Relaxed structures from a DFT study of IrCl adsorbed on Ir(111)

They can include metastable forms and reference structures, such as a clean host or a free molecule. Learned potentials proposed many of the starting structures, and made any amorphous part.

A slab (ClIr97), relaxed in rev-vdW-DF2 with the first 64 atoms held:
98
Lattice="10.9144 0 0 -5.4572 9.4522 0 0 0 27.5" pbc="T T F"
Ir 1.364 0.788 6
Ir 4.093 0.788 6
Ir 6.822 0.788 6
Ir 9.55 0.788 6
Ir 0 3.151 6
Ir 2.729 3.151 6
Ir 5.457 3.151 6
Ir 8.186 3.151 6
Ir -1.364 5.514 6
Ir 1.364 5.514 6
Ir 4.093 5.514 6
Ir 6.822 5.514 6
Ir -2.729 7.877 6
Ir 0 7.877 6
Ir 2.729 7.877 6
Ir 5.457 7.877 6
Ir 0 0 8.228
Ir 2.729 0 8.228
Ir 5.457 0 8.228
Ir 8.186 0 8.228
Ir -1.364 2.363 8.228
Ir 1.364 2.363 8.228
Ir 4.093 2.363 8.228
Ir 6.822 2.363 8.228
Ir -2.729 4.726 8.228
Ir 0 4.726 8.228
Ir 2.729 4.726 8.228
Ir 5.457 4.726 8.228
Ir -4.093 7.089 8.228
Ir -1.364 7.089 8.228
Ir 1.364 7.089 8.228
Ir 4.093 7.089 8.228
Ir 0 1.575 10.456
Ir 2.729 1.575 10.456
Ir 5.457 1.575 10.456
Ir 8.186 1.575 10.456
Ir -1.364 3.938 10.456
Ir 1.364 3.938 10.456
Ir 4.093 3.938 10.456
Ir 6.822 3.938 10.456
Ir -2.729 6.301 10.456
Ir 0 6.301 10.456
Ir 2.729 6.301 10.456
Ir 5.457 6.301 10.456
Ir -4.093 8.665 10.456
Ir -1.364 8.665 10.456
Ir 1.364 8.665 10.456
Ir 4.093 8.665 10.456
Ir 1.364 0.788 12.684
Ir 4.093 0.788 12.684
Ir 6.822 0.788 12.684
Ir 9.55 0.788 12.684
Ir 0 3.151 12.684
Ir 2.729 3.151 12.684
Ir 5.457 3.151 12.684
Ir 8.186 3.151 12.684
Ir -1.364 5.514 12.684
Ir 1.364 5.514 12.684
Ir 4.093 5.514 12.684
Ir 6.822 5.514 12.684
Ir -2.729 7.877 12.684
Ir 0 7.877 12.684
Ir 2.729 7.877 12.684
Ir 5.457 7.877 12.684
Ir -1.36 2.361 14.892
Ir 1.366 2.362 14.898
Ir 4.096 2.37 14.892
Ir 6.823 2.361 14.902
Ir -2.721 4.722 14.893
Ir 0.004 4.724 14.892
Ir 2.737 4.741 14.92
Ir 5.461 4.739 14.914
Ir -1.362 7.089 14.902
Ir 1.382 7.084 14.915
Ir 4.097 7.087 14.899
Ir 6.812 7.079 14.914
Ir -2.733 9.447 14.892
Ir 0.007 9.448 14.896
Ir 2.742 9.439 14.915
Ir 5.448 9.437 14.92
Ir 0.013 1.579 17.082
Ir 2.739 1.569 17.081
Ir 5.46 1.569 17.083
Ir 8.194 1.583 17.08
Ir -1.349 3.93 17.084
Ir 1.367 3.925 17.082
Ir 4.106 3.9 17.081
Ir 6.842 3.918 17.083
Ir 5.567 6.239 17.149
Ir -2.701 6.294 17.083
Ir -0.003 6.29 17.08
Ir -4.053 8.672 17.081
Ir -1.358 8.665 17.083
Ir 1.341 8.678 17.082
Ir 2.646 6.247 17.152
Ir 4.099 8.763 17.152
Ir 4.112 7.078 18.946
Cl 4.126 7.069 21.149

A slab (ClIr97), relaxed in rev-vdW-DF2 with the first 64 atoms held:
98
Lattice="10.9144 0 0 -5.4572 9.4522 0 0 0 27.5" pbc="T T F"
Ir 1.364 0.788 6
Ir 4.093 0.788 6
Ir 6.822 0.788 6
Ir 9.55 0.788 6
Ir 0 3.151 6
Ir 2.729 3.151 6
Ir 5.457 3.151 6
Ir 8.186 3.151 6
Ir -1.364 5.514 6
Ir 1.364 5.514 6
Ir 4.093 5.514 6
Ir 6.822 5.514 6
Ir -2.729 7.877 6
Ir 0 7.877 6
Ir 2.729 7.877 6
Ir 5.457 7.877 6
Ir 0 0 8.228
Ir 2.729 0 8.228
Ir 5.457 0 8.228
Ir 8.186 0 8.228
Ir -1.364 2.363 8.228
Ir 1.364 2.363 8.228
Ir 4.093 2.363 8.228
Ir 6.822 2.363 8.228
Ir -2.729 4.726 8.228
Ir 0 4.726 8.228
Ir 2.729 4.726 8.228
Ir 5.457 4.726 8.228
Ir -4.093 7.089 8.228
Ir -1.364 7.089 8.228
Ir 1.364 7.089 8.228
Ir 4.093 7.089 8.228
Ir 0 1.575 10.456
Ir 2.729 1.575 10.456
Ir 5.457 1.575 10.456
Ir 8.186 1.575 10.456
Ir -1.364 3.938 10.456
Ir 1.364 3.938 10.456
Ir 4.093 3.938 10.456
Ir 6.822 3.938 10.456
Ir -2.729 6.301 10.456
Ir 0 6.301 10.456
Ir 2.729 6.301 10.456
Ir 5.457 6.301 10.456
Ir -4.093 8.665 10.456
Ir -1.364 8.665 10.456
Ir 1.364 8.665 10.456
Ir 4.093 8.665 10.456
Ir 1.364 0.788 12.684
Ir 4.093 0.788 12.684
Ir 6.822 0.788 12.684
Ir 9.55 0.788 12.684
Ir 0 3.151 12.684
Ir 2.729 3.151 12.684
Ir 5.457 3.151 12.684
Ir 8.186 3.151 12.684
Ir -1.364 5.514 12.684
Ir 1.364 5.514 12.684
Ir 4.093 5.514 12.684
Ir 6.822 5.514 12.684
Ir -2.729 7.877 12.684
Ir 0 7.877 12.684
Ir 2.729 7.877 12.684
Ir 5.457 7.877 12.684
Ir 0.005 0.013 14.905
Ir 2.73 0.001 14.9
Ir 8.192 0.002 14.903
Ir -1.351 2.369 14.91
Ir 1.358 2.366 14.911
Ir 4.093 2.361 14.9
Ir 6.829 2.361 14.899
Ir -2.718 4.72 14.904
Ir 0.001 4.712 14.91
Ir 2.72 4.715 14.905
Ir 5.459 4.724 14.895
Ir -4.09 7.089 14.895
Ir -1.358 7.084 14.899
Ir 1.365 7.083 14.903
Ir 4.095 7.088 14.892
Ir 0.002 9.451 14.893
Ir 2.774 1.549 17.084
Ir 5.472 1.566 17.082
Ir 8.168 1.556 17.081
Ir 4.101 3.939 17.075
Ir 6.832 3.936 17.074
Ir -2.721 6.294 17.074
Ir 0.007 6.327 17.081
Ir 2.74 6.286 17.074
Ir 5.462 6.298 17.075
Ir -4.09 8.657 17.075
Ir -1.349 8.656 17.082
Ir 1.376 8.658 17.086
Ir 4.112 8.662 17.074
Ir 0.023 1.504 17.193
Ir -1.425 3.973 17.204
Ir 1.437 3.954 17.193
Ir -0.009 3.155 19.035
Cl -0.015 3.158 21.241

A slab (ClIr97), relaxed in rev-vdW-DF2 with the first 64 atoms held:
98
Lattice="10.9144 0 0 -5.4572 9.4522 0 0 0 27.5" pbc="T T F"
Ir 1.364 0.788 6
Ir 4.093 0.788 6
Ir 6.822 0.788 6
Ir 9.55 0.788 6
Ir 0 3.151 6
Ir 2.729 3.151 6
Ir 5.457 3.151 6
Ir 8.186 3.151 6
Ir -1.364 5.514 6
Ir 1.364 5.514 6
Ir 4.093 5.514 6
Ir 6.822 5.514 6
Ir -2.729 7.877 6
Ir 0 7.877 6
Ir 2.729 7.877 6
Ir 5.457 7.877 6
Ir 0 0 8.228
Ir 2.729 0 8.228
Ir 5.457 0 8.228
Ir 8.186 0 8.228
Ir -1.364 2.363 8.228
Ir 1.364 2.363 8.228
Ir 4.093 2.363 8.228
Ir 6.822 2.363 8.228
Ir -2.729 4.726 8.228
Ir 0 4.726 8.228
Ir 2.729 4.726 8.228
Ir 5.457 4.726 8.228
Ir -4.093 7.089 8.228
Ir -1.364 7.089 8.228
Ir 1.364 7.089 8.228
Ir 4.093 7.089 8.228
Ir 0 1.575 10.456
Ir 2.729 1.575 10.456
Ir 5.457 1.575 10.456
Ir 8.186 1.575 10.456
Ir -1.364 3.938 10.456
Ir 1.364 3.938 10.456
Ir 4.093 3.938 10.456
Ir 6.822 3.938 10.456
Ir -2.729 6.301 10.456
Ir 0 6.301 10.456
Ir 2.729 6.301 10.456
Ir 5.457 6.301 10.456
Ir -4.093 8.665 10.456
Ir -1.364 8.665 10.456
Ir 1.364 8.665 10.456
Ir 4.093 8.665 10.456
Ir 1.364 0.788 12.684
Ir 4.093 0.788 12.684
Ir 6.822 0.788 12.684
Ir 9.55 0.788 12.684
Ir 0 3.151 12.684
Ir 2.729 3.151 12.684
Ir 5.457 3.151 12.684
Ir 8.186 3.151 12.684
Ir -1.364 5.514 12.684
Ir 1.364 5.514 12.684
Ir 4.093 5.514 12.684
Ir 6.822 5.514 12.684
Ir -2.729 7.877 12.684
Ir 0 7.877 12.684
Ir 2.729 7.877 12.684
Ir 5.457 7.877 12.684
Ir 0.002 0 14.903
Ir 2.741 0.001 14.919
Ir 1.389 2.349 14.933
Ir 6.823 2.349 14.905
Ir -1.361 2.357 14.892
Ir 4.099 2.352 14.919
Ir -2.725 4.724 14.889
Ir 0.007 4.726 14.892
Ir 2.73 4.725 14.903
Ir 5.458 4.727 14.889
Ir -4.093 7.088 14.889
Ir -1.352 7.095 14.905
Ir 1.365 7.103 14.912
Ir 4.093 7.089 14.896
Ir 2.717 9.445 14.912
Ir 0.003 9.451 14.912
Ir -0.009 1.574 17.087
Ir 8.222 1.585 17.08
Ir 5.501 1.71 17.104
Ir -1.355 3.933 17.08
Ir 1.361 3.947 17.087
Ir 4.102 3.969 17.076
Ir 6.839 3.951 17.072
Ir -2.731 6.28 17.072
Ir 0.009 6.265 17.08
Ir 2.733 6.3 17.091
Ir 5.464 6.298 17.082
Ir -4.115 8.641 17.076
Ir -1.459 8.559 17.104
Ir 4.097 8.661 17.091
Ir 2.713 1.584 17.166
Ir 1.452 8.614 17.208
Ir 5.229 0.132 18.919
Cl 3.251 1.274 19.643
